Relaxed structures from a DFT study of one Pd atom on free-standing pristine monolayer 1H-WSe2

They can include metastable forms and reference structures, such as a clean host or a free molecule. Learned potentials proposed many of the starting structures, and made any amorphous part.

A slab (PdSe54W27), relaxed in r2SCAN+rVV10:
82
Lattice="14.8463 8.5715 0 -14.8463 8.5715 0 0 0 17" pbc="T T F"
Se 6.601 3.811 6.148
Se -8.25 6.665 6.142
Se -4.949 6.667 6.142
Se -1.651 6.663 6.148
Se 1.647 6.667 6.142
Se 4.949 6.665 6.142
Se -6.6 9.525 6.142
Se 3.299 9.525 6.142
Se 4.944 12.383 6.149
Se 1.643 0.949 6.173
Se -3.299 3.803 6.16
Se -0.003 3.802 6.16
Se 3.297 3.804 6.151
Se 8.254 6.669 6.16
Se 11.575 6.684 6.246
Se -9.904 9.525 6.151
Se -3.296 9.527 6.15
Se -0.005 9.527 6.15
Se 6.602 9.525 6.15
Se 9.902 9.52 6.173
Se 13.196 9.49 6.246
Se -4.944 12.386 6.161
Se -1.651 12.388 6.174
Se 1.643 12.386 6.16
Se 8.248 12.376 6.15
Se 3.291 15.241 6.161
Se -0.03 15.255 6.246
W 3.3 1.905 7.827
W -8.249 4.763 7.812
W -4.953 4.769 7.814
W -1.651 4.766 7.823
W 1.651 4.769 7.814
W 4.947 4.762 7.812
W 8.243 4.76 7.824
W -9.891 7.618 7.815
W -6.6 7.619 7.806
W -3.301 7.619 7.811
W 0 7.619 7.811
W 3.298 7.619 7.806
W 6.59 7.618 7.815
W -8.249 10.476 7.812
W -4.954 10.47 7.815
W -1.651 10.474 7.826
W 1.653 10.47 7.815
W 4.947 10.475 7.812
W 8.245 10.477 7.826
W 3.302 13.331 7.824
W -3.319 1.924 7.851
W 0.018 1.923 7.851
W -13.173 7.626 7.851
W 9.871 7.626 7.851
W -3.307 13.308 7.851
W 0.006 13.308 7.851
W 13.196 7.619 7.952
Se 1.664 0.961 9.513
Se -6.603 3.817 9.482
Se -3.313 3.842 9.496
Se 0.011 3.842 9.497
Se 3.302 3.817 9.482
Se 6.59 3.805 9.481
Se -11.514 6.661 9.497
Se -8.241 6.666 9.477
Se -4.954 6.674 9.477
Se -1.651 6.675 9.481
Se 1.652 6.673 9.477
Se 4.94 6.666 9.477
Se 8.212 6.661 9.497
Se -9.89 9.523 9.483
Se -6.604 9.517 9.477
Se -3.305 9.517 9.483
Se 0.004 9.517 9.482
Se 3.302 9.517 9.477
Se 6.589 9.523 9.483
Se 9.881 9.533 9.512
Se -4.972 12.354 9.497
Se -1.651 12.363 9.512
Se 1.671 12.354 9.497
Se 4.955 12.377 9.481
Se -1.651 1.099 9.567
Se 11.42 6.594 9.568
Se 0.125 15.165 9.568
Pd 13.196 7.62 10.858

A slab (PdSe54W27), relaxed in r2SCAN+rVV10:
82
Lattice="14.8463 8.5715 0 -14.8463 8.5715 0 0 0 17" pbc="T T F"
Se -3.303 3.802 5.989
Se -0.001 3.797 5.994
Se 3.301 3.803 5.988
Se -8.251 6.656 5.993
Se -4.951 6.657 5.992
Se -1.65 6.653 5.993
Se 1.649 6.653 5.993
Se 4.95 6.657 5.992
Se 8.249 6.656 5.993
Se -13.194 9.514 6.001
Se -9.892 9.512 5.989
Se -6.596 9.513 5.991
Se -3.3 9.51 5.992
Se -0.001 9.51 5.993
Se 3.299 9.51 5.992
Se 6.595 9.513 5.991
Se 9.891 9.512 5.989
Se 13.193 9.514 6.001
Se -8.246 12.37 5.992
Se -4.947 12.37 5.994
Se -1.653 12.365 5.99
Se 1.651 12.365 5.99
Se 4.946 12.37 5.994
Se 8.245 12.37 5.992
Se -3.299 15.227 5.994
Se -0.001 15.223 6.002
Se 3.298 15.227 5.993
W -0.001 1.896 7.662
W -1.65 4.748 7.659
W 1.649 4.748 7.659
W -4.952 4.753 7.657
W 4.95 4.753 7.657
W -9.901 7.608 7.659
W -6.6 7.609 7.658
W -3.301 7.606 7.658
W -0.001 7.605 7.659
W 3.299 7.606 7.658
W 6.598 7.609 7.658
W 9.899 7.608 7.66
W -11.534 10.472 7.652
W -8.245 10.465 7.657
W -4.948 10.464 7.658
W -1.652 10.461 7.658
W 1.651 10.461 7.658
W 4.946 10.464 7.659
W 8.243 10.465 7.657
W 11.533 10.472 7.653
W -6.598 13.323 7.659
W -3.298 13.323 7.66
W -0.001 13.307 7.654
W 3.296 13.323 7.66
W 6.596 13.322 7.659
W -1.653 16.178 7.663
W 1.652 16.177 7.662
Se -3.304 3.8 9.323
Se -0.001 3.796 9.328
Se 3.302 3.8 9.323
Se -8.25 6.656 9.324
Se -4.951 6.655 9.324
Se -1.651 6.653 9.325
Se 1.649 6.653 9.324
Se 4.95 6.656 9.324
Se 8.248 6.656 9.325
Se -13.195 9.513 9.341
Se -9.894 9.514 9.323
Se -6.598 9.513 9.324
Se -3.3 9.51 9.325
Se -0.001 9.51 9.323
Se 3.298 9.51 9.325
Se 6.596 9.513 9.325
Se 9.893 9.514 9.323
Se 13.195 9.513 9.341
Se -8.247 12.37 9.323
Se -4.948 12.37 9.324
Se -1.651 12.365 9.324
Se 1.649 12.365 9.324
Se 4.947 12.37 9.325
Se 8.246 12.37 9.323
Se -3.299 15.227 9.33
Se 0 15.226 9.342
Se 3.297 15.227 9.329
Pd 0.002 0 11.012

A slab (PdSe54W27), relaxed in r2SCAN+rVV10:
82
Lattice="14.8463 8.5715 0 -14.8463 8.5715 0 0 0 17" pbc="T T F"
Se 1.648 0.953 5.716
Se -6.599 3.809 5.724
Se -3.301 3.81 5.723
Se -0.004 3.82 5.709
Se 3.3 3.82 5.709
Se 6.598 3.81 5.723
Se -8.247 6.666 5.724
Se -4.95 6.667 5.724
Se -1.652 6.67 5.723
Se 1.648 6.669 5.724
Se 4.949 6.671 5.723
Se 8.246 6.667 5.724
Se 11.544 6.666 5.724
Se -9.889 9.521 5.709
Se -6.596 9.523 5.723
Se -3.301 9.524 5.725
Se -0.001 9.524 5.724
Se 3.298 9.525 5.724
Se 6.597 9.524 5.725
Se 9.893 9.523 5.723
Se 13.185 9.521 5.709
Se -4.95 12.381 5.724
Se -1.654 12.379 5.723
Se 1.648 12.38 5.723
Se 4.95 12.379 5.723
Se -0.009 15.231 5.709
Se 3.306 15.231 5.709
W -0.016 1.914 7.368
W 3.313 1.914 7.367
W -8.249 4.761 7.39
W -4.95 4.762 7.39
W -1.648 4.764 7.386
W 1.648 4.758 7.383
W 4.944 4.764 7.385
W 8.247 4.762 7.39
W -9.903 7.621 7.383
W -6.599 7.62 7.39
W -3.301 7.619 7.391
W -0.002 7.62 7.39
W 3.299 7.62 7.389
W 6.598 7.619 7.391
W 9.895 7.62 7.39
W 13.199 7.621 7.383
W -8.249 10.473 7.385
W -4.95 10.477 7.391
W -1.65 10.476 7.391
W 1.648 10.476 7.389
W 4.947 10.476 7.391
W 8.247 10.477 7.391
W 11.546 10.473 7.386
W -3.301 13.333 7.389
W -0.004 13.335 7.385
W 3.301 13.335 7.385
W 1.648 16.173 7.367
Se -1.643 0.956 9.049
Se 1.649 0.952 9.011
Se 0 3.801 9.049
Se 3.297 3.801 9.049
Se -11.556 6.672 9.049
Se -9.907 9.527 9.049
Se 0.006 15.244 9.049
Se -6.599 3.811 9.057
Se -3.297 3.808 9.051
Se 6.594 3.808 9.051
Se -8.254 6.67 9.052
Se -4.951 6.666 9.057
Se -1.65 6.665 9.055
Se 1.648 6.662 9.052
Se 4.947 6.665 9.055
Se 8.247 6.666 9.057
Se 11.55 6.669 9.052
Se -6.601 9.524 9.055
Se -3.3 9.524 9.057
Se 0 9.524 9.057
Se 3.297 9.524 9.057
Se 6.597 9.524 9.057
Se 9.898 9.524 9.055
Se -4.951 12.382 9.057
Se -1.65 12.383 9.055
Se 1.648 12.385 9.051
Se 4.947 12.383 9.055
Pd -13.178 9.507 11.291
